Relaxed surfaces of GeSc5Ta18S36 (P321)

Miller indices refer to the conventional cell with roughly a = 10.0 Å, c = 13.0 Å. A slab's termination, or an adsorbate's site, needn't be the most stable one. Unless it was free, the lattice is the bulk crystal's, which may come from another functional.

A (31-41) slab (5 Ge, 180 S, 25 Sc and 90 Ta atoms), relaxed in r2SCAN+rVV10 with the first 107 atoms held:
300
Lattice="16.3882 0 0 -4.8067 28.9987 0 0 0 26.4626" pbc="T T F"
Sc 1.136 8.802 11.173
S 0.825 6.285 11.4
Ta 12.959 9.472 11.382
S 10.138 15.973 11.382
Ta 5.861 19.111 11.374
S 3.065 25.639 11.412
Ta -1.198 28.786 11.375
S 11 3.496 11.523
S 3.921 13.125 11.504
S -3.119 22.809 11.537
S 12.719 7 11.628
S 5.651 16.676 11.604
Sc 1.25 19.736 11.568
S -1.453 26.332 11.618
S 6.485 4.149 11.734
S -0.596 13.832 11.75
S 8.739 23.52 11.731
Ta 10.761 1.021 11.76
Ta 3.703 10.694 11.761
Ta -3.37 20.353 11.762
Sc 8.431 21.001 11.953
Ta 1.582 2.299 12.157
S -1.192 8.828 12.201
Ta 10.915 11.968 12.16
S 8.144 18.482 12.179
Ta 3.848 21.635 12.16
S 1.053 28.157 12.165
S 8.965 5.971 12.314
S 1.887 15.657 12.303
S 11.252 25.329 12.296
Sc 13.359 2.919 12.352
S 10.685 9.538 12.409
S 3.607 19.161 12.404
S -3.462 28.84 12.382
Ta 8.742 3.539 12.544
S 4.462 6.703 12.517
Ta 1.65 13.184 12.539
S -2.583 16.346 12.513
Ta 11.008 22.876 12.549
S 6.728 26.019 12.541
Sc 4.154 4.18 12.755
Ta -0.428 4.821 12.945
Ta 8.887 14.482 12.945
Ta 1.83 24.153 12.946
S 3.853 1.655 12.969
S 13.175 11.356 12.96
S 6.094 21.008 12.979
S 6.978 8.513 13.08
Ge 4.277 15.104 13.137
S -0.092 18.175 13.103
S 9.22 27.86 13.094
S 15.719 2.349 13.19
S 8.651 12.025 13.168
S 1.573 21.7 13.188
Ta 6.732 6.059 13.33
S 2.451 9.203 13.324
Ta -0.341 15.72 13.329
S 11.757 18.872 13.291
Ta 8.981 25.387 13.329
S 4.719 28.53 13.297
Sc 11.468 16.354 13.527
Ta 13.941 7.339 13.728
Ta 6.904 17.024 13.735
S 4.082 23.525 13.736
Ta -0.195 26.663 13.727
S 1.816 4.193 13.765
S 11.158 13.837 13.753
S 12.021 1.362 13.89
S 4.944 11.048 13.877
S -2.135 20.677 13.857
Sc 11.583 27.288 13.922
S 13.686 4.886 13.971
S 6.663 14.552 13.981
S -0.404 24.228 13.958
S 7.49 2.073 14.085
Ta 4.706 8.573 14.114
S 0.429 11.701 14.087
Ta -2.353 18.246 14.114
S 9.736 21.384 14.103
Ta 6.963 27.905 14.115
Sc 2.375 28.553 14.306
Ta 2.599 0.189 14.513
S -0.196 6.71 14.518
Ta 11.915 9.85 14.51
Ta 4.859 19.52 14.513
S 2.089 26.034 14.533
S 10.003 3.882 14.649
S 9.14 16.38 14.554
S 11.677 7.394 14.735
Sc 7.303 10.471 14.706
S 2.909 13.523 14.667
S 12.22 23.209 14.657
S 4.63 17.09 14.762
S -2.449 26.713 14.758
Ta 9.759 1.429 14.902
S 5.479 4.573 14.894
Ta 2.686 11.09 14.897
S -1.594 14.255 14.87
Ta 11.983 20.736 14.892
S 7.749 23.898 14.866
Sc -1.902 11.732 15.108
Ta 0.581 2.707 15.299
S 14.185 9.207 15.323
Ta 9.905 12.373 15.298
S 7.119 18.908 15.313
Ta 2.831 22.034 15.298
S 0.038 28.56 15.332
S 3.85 1.226 6.942
S 5.753 20.456 6.926
S 13.29 0.045 7.01
S 13.229 11.112 7.022
S -0.581 19.764 7.01
S 6.089 16.606 7.103
S 6.783 10.247 7.369
S 1.458 23.324 7.589
Ge 0.314 1.933 7.689
S 15.388 4.002 7.662
S 8.353 13.825 7.716
S 9.509 1.239 7.777
Ta -0.366 6.265 7.835
S 2.663 10.952 7.777
S 11.861 20.408 7.752
Ta 1.826 25.534 7.806
S 10.819 15.657 7.917
Ta 8.319 16.223 7.952
S 1.837 5.784 8.123
Ta -0.729 17.766 8.076
Ta 6.313 8.056 8.166
S 4.139 25.276 8.164
S 13.65 6.772 8.333
Sc 11.429 18.047 8.303
S -2.17 22.408 8.338
Ta 13.915 9.237 8.421
S 5.039 12.896 8.428
Ta 6.612 18.692 8.381
S -0.529 26.034 8.378
Ta -0.353 28.522 8.433
S 12.013 3.11 8.463
S 0.456 13.471 8.521
S 7.493 3.767 8.555
S 9.793 23.104 8.601
Ta 11.824 0.782 8.734
Ta -2.333 19.929 8.741
Sc 7.285 1.337 8.806
Ta 4.716 10.321 8.773
Ta 14.558 0.437 8.904
S 8.995 18.316 8.908
S 1.99 27.82 8.894
S -0.168 8.512 8.953
Ta 2.619 1.784 9.063
S 9.86 5.59 9.053
Ta 12.115 11.42 9.12
Sc 7.334 12.092 9.122
S 2.908 15.265 9.073
Ta 4.881 20.956 9.073
Sc 5.404 15.251 9.216
S -4.116 24.903 9.166
S 5.362 6.238 9.305
S 11.699 9.072 9.3
S -1.668 15.927 9.309
S 7.805 25.664 9.297
Ta 9.769 3.109 9.412
Ta 2.702 12.814 9.393
S 4.447 18.604 9.419
Ta 11.986 22.455 9.402
S -2.564 28.41 9.353
Sc -1.777 13.394 9.577
Ta 9.828 14.169 9.738
Ta 0.526 4.375 9.778
S 0.895 17.792 9.839
S 7.099 20.636 9.849
Ta 2.753 23.778 9.78
S 7.922 8.116 9.906
S 9.739 11.658 9.924
Sc -1.852 24.325 9.882
S 10.351 27.436 9.923
S 4.884 1.34 9.966
S 14.333 10.955 10.044
S 2.579 21.273 9.982
S 0.174 1.877 10.088
S 5.789 28.158 10.118
Ta 7.671 5.612 10.177
S 3.469 8.765 10.158
Ta 0.671 15.313 10.188
Ta 10.003 24.925 10.156
S 12.797 18.44 10.269
Sc 5.517 25.606 10.253
S 2.81 3.77 10.53
S 12.152 13.505 10.462
S 5.049 23.046 10.48
Ta 14.943 6.942 10.553
Ta 7.934 16.609 10.609
Ta 0.817 26.263 10.573
Ge 10.341 7.259 10.674
S 13.17 0.973 10.819
S 14.674 4.491 10.826
S 5.997 10.673 10.84
S 7.603 14.152 10.842
S -1.094 20.345 10.792
S 1.435 11.334 10.913
S 10.769 20.963 10.944
S 0.541 23.794 10.864
S 8.512 1.638 10.982
Ta 5.722 8.177 11.002
Ta -1.344 17.839 10.989
Ta 8.042 27.484 10.982
S 8.007 6.424 15.432
S 2.567 19.551 15.443
S 10.284 25.678 15.448
S 0.268 0.263 15.475
S 9.646 9.87 15.513
S 0.945 16.054 15.457
Ge -1.797 22.967 15.586
Ta 7.74 3.942 15.682
S 3.486 7.035 15.698
Ta 0.631 13.584 15.688
S 12.768 16.655 15.675
Ta 9.993 23.239 15.73
S 5.774 26.511 15.813
Sc 5.472 23.951 15.953
S 2.848 2.095 16.087
Ta 14.905 5.238 16.073
S 12.159 11.774 16.131
Ta 7.89 14.889 16.085
S 5.117 21.415 16.092
Ta 0.826 24.67 16.143
S 8.403 28.233 16.147
S 14.565 2.763 16.167
S 10.637 19.158 16.173
S 5.947 8.92 16.285
S -1.141 18.584 16.276
Sc 10.413 5.833 16.375
S 1.387 9.655 16.436
S 7.649 12.413 16.408
S 0.642 22.126 16.43
S 3.747 28.868 16.441
Ta 5.825 6.403 16.456
Ta -1.333 16.101 16.529
Ta 8.051 25.803 16.52
S 11.117 1.951 16.893
Ta 12.893 7.801 16.888
Ta 5.853 17.353 16.852
Ta -1.2 27.106 16.871
Sc 1.131 7.064 16.99
S 10.24 14.364 17.016
Ta 12.888 18.713 17.038
S -3.128 21.079 17.019
S 3.149 23.998 17.003
S 0.63 4.442 17.086
Ta 3.616 9.021 17.122
S 3.976 11.482 17.07
Sc 1.219 18.091 17.138
S 6.509 2.392 17.248
S 12.706 5.329 17.184
Sc 3.136 14.949 17.166
S 5.631 14.911 17.182
S -1.418 24.631 17.182
Ta 6.141 28.535 17.245
S -0.69 12.044 17.313
S 8.748 21.659 17.401
Ta 1.578 0.487 17.515
Sc 8.334 19.146 17.49
Ta 3.811 19.932 17.494
Ta 10.928 10.213 17.581
S 15.169 7.105 17.713
Ta 1.659 11.847 17.71
S 1.007 26.426 17.727
S 10.578 7.764 17.849
S 8.065 16.713 17.759
Ta 11.037 20.873 17.846
Ta 8.923 1.756 17.852
S 8.968 4.242 17.947
S 3.556 17.352 17.895
S -3.463 27.172 17.888
S 11.291 23.357 17.964
Ta 15.888 2.207 18.062
Ta 9.28 12.484 18.142
Sc 12.047 16.12 18.076
S 6.691 24.299 18.129
Ge 13.339 0.389 18.232
Ta 2.23 22.114 18.173
S 13.933 14.646 18.308
Sc 4.068 2.362 18.351
Ta 0.012 14.058 18.4
Ta 6.556 4.53 18.523
S 13.055 9.66 18.468
S 5.998 19.275 18.463
Ta 9.021 23.991 18.49
S -0.915 28.969 18.484
S 0.156 16.441 18.579
S 6.504 6.822 18.716
S 9.438 26.19 18.67
S 2.684 7.861 18.877
S 1.774 19.941 18.942
S 11.532 18.623 19.062
S 2.272 13.658 19.228
S 9.78 0.181 19.345
S 1.491 2.187 19.32
S 9.387 10.59 19.421
S 5.033 3.762 20.081

A (01-11) slab (4 Ge, 144 S, 20 Sc and 72 Ta atoms), relaxed in r2SCAN+rVV10 with the first 106 atoms held:
240
Lattice="16.3882 0 0 6.0557 18.9815 0 0 0 29.2892" pbc="T T F"
Ta 15.814 1.924 11.804
Ta 16.817 5.092 11.809
Ta 17.825 8.256 11.809
Ta 18.842 11.415 11.804
Ta 19.845 14.582 11.809
Ta 20.853 17.747 11.809
S 13.536 0.893 11.888
S 14.562 4.082 11.868
S 15.582 7.23 11.89
S 16.564 10.384 11.888
S 17.59 13.573 11.868
S 18.609 16.721 11.89
S 6.409 3.178 12.231
S 9.436 12.669 12.231
S 5.386 0.04 12.266
S 7.4 6.342 12.271
S 8.414 9.531 12.266
S 10.428 15.833 12.271
Sc 6.057 8.524 12.396
Sc 9.085 18.015 12.396
S 1.687 1.219 12.532
S 2.702 4.362 12.544
S 3.694 7.526 12.524
S 4.715 10.71 12.532
S 5.729 13.853 12.544
S 6.722 17.017 12.524
S 9.923 0.326 12.921
S 10.919 3.498 12.898
S 11.915 6.637 12.924
S 12.951 9.817 12.921
S 13.947 12.989 12.898
S 14.943 16.128 12.924
Ta 8.683 2.458 12.966
Ta 9.664 5.629 12.985
Ta 10.667 8.798 12.992
Ta 11.71 11.949 12.966
Ta 12.692 15.12 12.985
Ta 13.695 18.288 12.992
Sc 13.247 2.751 13.604
Sc 16.275 12.241 13.604
Ta 1.438 3.028 14.208
Ta 2.456 6.188 14.203
Ta 3.456 9.354 14.207
Ta 4.466 12.518 14.208
Ta 5.483 15.679 14.203
Ta 6.483 18.845 14.207
S 15.584 2.002 14.288
S 16.573 5.153 14.268
S 17.59 8.346 14.263
S 18.611 11.493 14.288
S 19.601 14.644 14.268
S 20.618 17.836 14.263
S 7.43 1.105 14.649
S 8.442 4.293 14.641
S 9.41 7.449 14.647
S 10.458 10.596 14.649
S 11.47 13.784 14.641
S 12.437 16.94 14.647
Ge 6.056 3.296 14.794
Ge 9.084 12.787 14.794
S 3.666 2.306 14.94
S 4.688 5.491 14.948
S 5.727 8.624 14.941
S 6.694 11.797 14.94
S 7.716 14.982 14.948
S 8.754 18.115 14.941
S 11.917 1.411 15.321
S 12.937 4.602 15.325
S 13.927 7.759 15.301
S 14.945 10.901 15.321
S 15.965 14.093 15.325
S 16.955 17.25 15.301
Ta 9.664 0.403 15.381
Ta 10.665 3.569 15.386
Ta 11.684 6.729 15.381
Ta 12.692 9.894 15.381
Ta 13.693 13.06 15.386
Ta 14.712 16.22 15.381
Sc 16.265 7.016 15.985
Sc 19.293 16.507 15.985
Ta 2.454 0.961 16.597
Ta 3.429 4.134 16.622
Ta 4.465 7.288 16.603
Ta 5.482 10.452 16.597
Ta 6.457 13.625 16.622
Ta 7.493 16.779 16.603
S 1.183 3.115 16.667
S 2.208 6.277 16.691
S 3.213 9.414 16.664
S 4.21 12.605 16.667
S 5.236 15.768 16.691
S 6.241 18.904 16.664
S 9.407 2.223 17.044
S 12.435 11.714 17.044
S 10.43 5.377 17.064
S 11.442 8.564 17.057
S 13.458 14.868 17.064
S 14.47 18.054 17.057
Sc 9.082 7.559 17.192
Sc 12.11 17.05 17.192
S 4.716 0.254 17.323
S 6.723 6.558 17.317
S 7.744 9.744 17.323
S 9.751 16.048 17.317
S 5.699 3.404 17.358
S 8.727 12.895 17.358
S 8.167 14.991 6.785
S 6.89 11.668 6.896
S 3.668 4.088 7.271
Ge 16.116 0.097 7.727
S 14.925 2.144 7.698
S 17.012 8.585 7.69
Ge 19.155 9.581 7.733
S 17.978 11.629 7.699
S 20.039 18.075 7.69
S 16.003 5.328 7.77
S 19.045 14.817 7.772
S 6.703 1.329 7.993
S 7.885 4.415 8.027
S 8.756 7.745 7.968
S 11.858 17.027 8.013
S 9.923 10.82 8.143
S 10.95 13.887 8.128
Ta 8.62 12.896 8.246
Ta 7.691 9.978 8.323
Ta 9.647 15.968 8.306
Ta 5.58 3.521 8.406
Ta 4.673 0.101 8.481
Ta 6.738 6.493 8.558
Sc 10.248 3.726 8.989
Sc 13.285 13.21 9.018
Ta 13.773 0.825 9.43
S 12.522 2.988 9.376
Ta 14.829 4.023 9.407
Ta 15.82 7.11 9.402
S 14.559 9.259 9.397
Ta 16.809 10.316 9.429
S 15.575 12.482 9.363
Ta 17.874 13.51 9.408
Ta 18.852 16.598 9.402
S 17.585 18.745 9.395
S 13.532 6.134 9.509
S 16.571 15.62 9.508
Sc 2.934 4.285 9.766
S 6.273 8.564 9.819
S 9.2 17.825 9.851
S 4.288 2.067 9.96
S 7.426 11.641 10.029
Sc 6.025 13.78 10.043
S 8.416 14.692 9.972
S 17.047 3.242 10.125
S 5.289 5.306 10.068
S 18.089 6.459 10.127
S 20.099 12.736 10.126
S 21.125 15.943 10.124
S 16.069 0.098 10.195
S 19.101 9.587 10.198
S 8.874 2.362 10.49
S 9.912 5.599 10.514
Ta 8.596 7.718 10.543
S 10.863 8.7 10.494
S 11.94 11.842 10.52
S 12.951 15.1 10.53
Ta 11.632 17.193 10.542
S 13.893 18.219 10.487
Ta 6.597 1.376 10.565
Ta 7.619 4.551 10.58
Ta 9.671 10.859 10.601
Ta 10.693 14.021 10.624
Sc 13.256 7.981 11.105
Sc 16.282 17.465 11.102
S 13.967 2.571 17.629
S 16.994 12.064 17.641
S 14.956 5.715 17.704
S 15.991 8.911 17.68
S 18.005 15.195 17.668
S 19.054 18.393 17.656
Ta 11.708 1.533 17.78
Ta 12.714 4.71 17.78
Ta 13.701 7.867 17.804
Ta 14.735 11.045 17.785
Ta 15.742 14.21 17.784
Ta 16.745 17.366 17.817
Sc 16.26 1.775 18.487
Sc 19.26 11.194 18.503
Ta 4.474 2.065 19.015
Ta 5.448 5.209 19.023
Ta 7.489 11.572 19.017
Ta 8.422 14.722 19.01
Ta 9.487 17.812 19.048
S 2.223 1.021 19.115
S 3.155 4.163 19.071
S 4.208 7.393 19.068
Ta 6.488 8.32 19.053
S 5.244 10.496 19.115
S 6.138 13.666 19.068
S 7.184 16.901 19.063
S 11.499 3.379 19.453
S 12.488 6.515 19.458
S 13.459 9.735 19.49
S 14.535 12.883 19.474
S 15.54 16.019 19.483
S 10.519 0.221 19.577
Sc 9.173 2.492 19.587
Sc 12.17 12.015 19.572
S 6.99 1.327 19.685
S 8.844 7.388 19.704
S 9.969 10.871 19.684
S 11.833 16.868 19.707
S 19.135 13.175 19.918
S 16.047 3.691 19.965
S 17.022 6.816 19.962
Ta 18.849 18.493 19.968
Ta 13.763 2.742 20.084
Ta 15.671 8.881 20.095
Ta 16.82 12.302 20.087
Ta 17.756 15.243 20.064
Ta 14.708 5.817 20.165
S 14.885 0.586 20.409
S 17.778 10.116 20.476
Sc 5.732 15.57 20.54
Sc 2.802 6.053 20.567
Ta 5.248 0.102 20.841
Ta 8.273 9.581 20.853
Ta 6.381 3.32 20.997
Ta 7.3 6.041 21.018
Ta 9.346 12.855 21.009
Ta 10.253 15.552 21.017
S 19.704 16.445 20.98
S 8.633 4.082 21.507
S 5.063 5.291 21.543
S 11.61 13.595 21.489
S 7.986 14.82 21.515
S 9.418 17.76 21.642
S 4.317 2.117 21.67
S 6.423 8.236 21.663
S 7.306 11.602 21.651
S 13.605 4.35 21.811
S 14.676 7.674 21.829
S 16.712 13.959 21.812

A (11-21) slab (3 Ge, 108 S, 15 Sc and 54 Ta atoms), relaxed in r2SCAN+rVV10 with the first 69 atoms held:
180
Lattice="16.3882 0 0 7.3047 14.6702 0 0 0 28.6454" pbc="T T F"
S 16.192 4.402 11.677
S 13.175 9.303 11.692
S 10.138 14.181 11.679
Ta 7.732 1.405 11.891
Ta 4.706 6.296 11.892
Ta 18.038 11.169 11.879
S 14.735 0.106 12.115
S 11.677 4.98 12.102
S 8.651 9.869 12.103
S 18.276 13.587 12.45
S 7.971 3.823 12.462
S 4.944 8.716 12.461
Ta 14.944 2.486 12.678
Ta 11.915 7.379 12.677
Ta 8.887 12.268 12.68
S 3.47 4.392 12.869
S 16.817 9.268 12.87
S 13.805 14.172 12.869
Sc 10.334 3.016 13.062
Sc 7.303 7.905 13.061
Ge 20.665 12.795 13.062
S 0.84 1.632 13.239
S 14.185 6.509 13.24
S 11.158 11.397 13.239
Ta 5.714 3.538 13.443
Ta 19.074 8.429 13.441
Ta 16.048 13.317 13.441
S 12.69 2.203 13.67
S 9.663 7.095 13.672
S 6.663 12.002 13.684
Sc 17.514 4.091 13.832
Sc 14.486 8.97 13.847
Sc 11.468 13.855 13.832
S 8.992 1.045 14.016
S 5.965 5.936 14.018
S 19.297 10.807 14.004
Ta 12.932 4.625 14.232
Ta 9.905 9.515 14.233
Ta 23.292 14.422 14.245
S 4.452 1.644 14.417
S 17.823 6.547 14.431
S 14.795 11.435 14.431
S 15.177 3.768 14.807
S 12.148 8.657 14.808
S 9.14 13.549 14.814
Ta 6.73 0.787 14.996
Ta 3.703 5.675 14.998
Ta 17.065 10.565 14.995
S 10.656 4.356 15.227
S 7.631 9.247 15.225
S 21.018 14.155 15.238
S 6.948 3.172 15.532
S 20.336 8.079 15.545
S 17.311 12.969 15.545
Ta 13.943 1.867 15.782
Ta 10.913 6.757 15.784
Ta 7.886 11.649 15.782
S 2.432 3.763 15.992
S 15.811 8.655 16
S 12.783 13.544 15.997
S 16.203 1.03 16.344
S 13.166 5.909 16.33
S 10.137 10.8 16.329
Ta 4.678 2.896 16.531
Ta 18.065 7.803 16.543
Ta 15.038 12.694 16.544
S 11.679 1.597 16.755
S 8.679 6.504 16.767
S 22.009 11.378 16.754
S 6.961 6.331 7.035
S 13.531 11.696 6.991
S 10.212 2.222 7.179
S 20.581 11.716 7.198
S 12.165 8.325 7.314
Ge 9.056 5.382 7.361
S 14.162 3.146 7.532
S 8.156 13.085 7.631
S 6.449 2.927 8.198
S 17.032 5 8.202
S 19.881 7.754 8.199
Ta 12.015 10.45 8.227
S 16.871 12.781 8.17
S 3.626 0.095 8.292
Ta 1.263 0.7 8.34
Ta 14.662 5.314 8.255
Sc 6.031 11.636 8.835
Sc 12.016 1.932 8.853
Ta 8.642 2.165 8.868
Ta 5.684 6.885 8.899
Ta 19.017 11.938 8.854
S 9.671 10.519 8.953
S 15.422 0.633 9.148
S 12.45 5.606 9.065
Sc 14.523 12.359 9.085
Sc 17.641 7.277 9.225
Sc 4.237 2.351 9.274
S 6.082 9.264 9.324
S 19.417 14.251 9.393
S 8.969 4.514 9.497
Ta 15.824 3.022 9.572
Ta 12.76 8.046 9.624
Ta 9.769 12.893 9.575
S 7.516 0.156 9.722
S 4.423 4.974 9.748
S 17.873 9.885 9.689
S 15.109 7.225 9.86
S 1.773 2.371 10.058
S 12.146 12.047 10.124
Ta 20.129 9.006 10.33
Ta 6.672 4.164 10.39
Ta 17.088 13.959 10.356
S 10.599 7.733 10.608
S 13.61 2.851 10.68
S 7.584 12.621 10.671
S 10.068 1.736 10.835
S 20.405 11.429 10.799
S 6.983 6.558 10.895
Ta 0.558 0.377 11.123
Ta 13.913 5.248 11.114
Ta 10.902 10.124 11.124
S 15.799 12.038 11.32
S 5.471 2.219 11.389
S 18.838 7.136 11.365
S 7.935 0.455 17.143
S 4.874 5.32 17.144
S 18.275 10.23 17.138
Ta 11.92 3.999 17.346
Ta 8.893 8.889 17.337
Ta 22.251 13.775 17.337
S 3.386 0.995 17.413
S 16.758 5.903 17.411
S 13.744 10.792 17.419
Ge 7.233 4.621 17.832
Sc 20.623 9.436 17.765
Sc 17.582 14.339 17.77
S 14.202 3.11 17.887
S 11.2 8.024 17.872
S 8.138 12.885 17.892
Ta 5.641 0.159 18.072
Ta 2.6 5.046 18.069
Ta 15.987 9.944 18.077
S 6.61 8.624 18.328
S 19.958 13.525 18.315
S 9.663 3.785 18.387
Sc 1.126 0.613 18.611
Sc 14.502 5.519 18.598
Sc 11.482 10.416 18.602
S 5.894 2.543 18.695
S 19.29 7.44 18.707
S 16.268 12.34 18.709
Ta 12.889 1.274 18.916
S 17.646 3.131 18.946
Ta 9.911 6.209 18.926
S 14.631 8.03 18.943
Ta 6.825 11.045 18.923
S 11.603 12.919 18.948
S 15.134 0.43 19.476
Ta 3.612 2.251 19.493
S 12.139 5.325 19.498
Ta 16.979 7.166 19.493
S 9.095 10.248 19.458
Ta 13.957 12.065 19.496
S 20.858 10.652 19.93
S 10.539 0.863 19.954
S 7.624 5.79 19.996
Ta 11.253 3.119 20.183
Ta 8.209 8.086 20.173
Ta 21.534 12.923 20.163
S 3.823 4.611 20.421
S 17.206 9.518 20.411
S 14.174 14.419 20.404
Ta 17.868 4.675 20.681
Ta 14.861 9.566 20.679
Ta 11.829 14.457 20.683
S 2.354 0.733 20.982
S 15.719 5.652 20.981
S 12.708 10.543 20.979
S 13.232 2.566 21.143
S 10.216 7.538 21.109
S 7.111 12.336 21.139
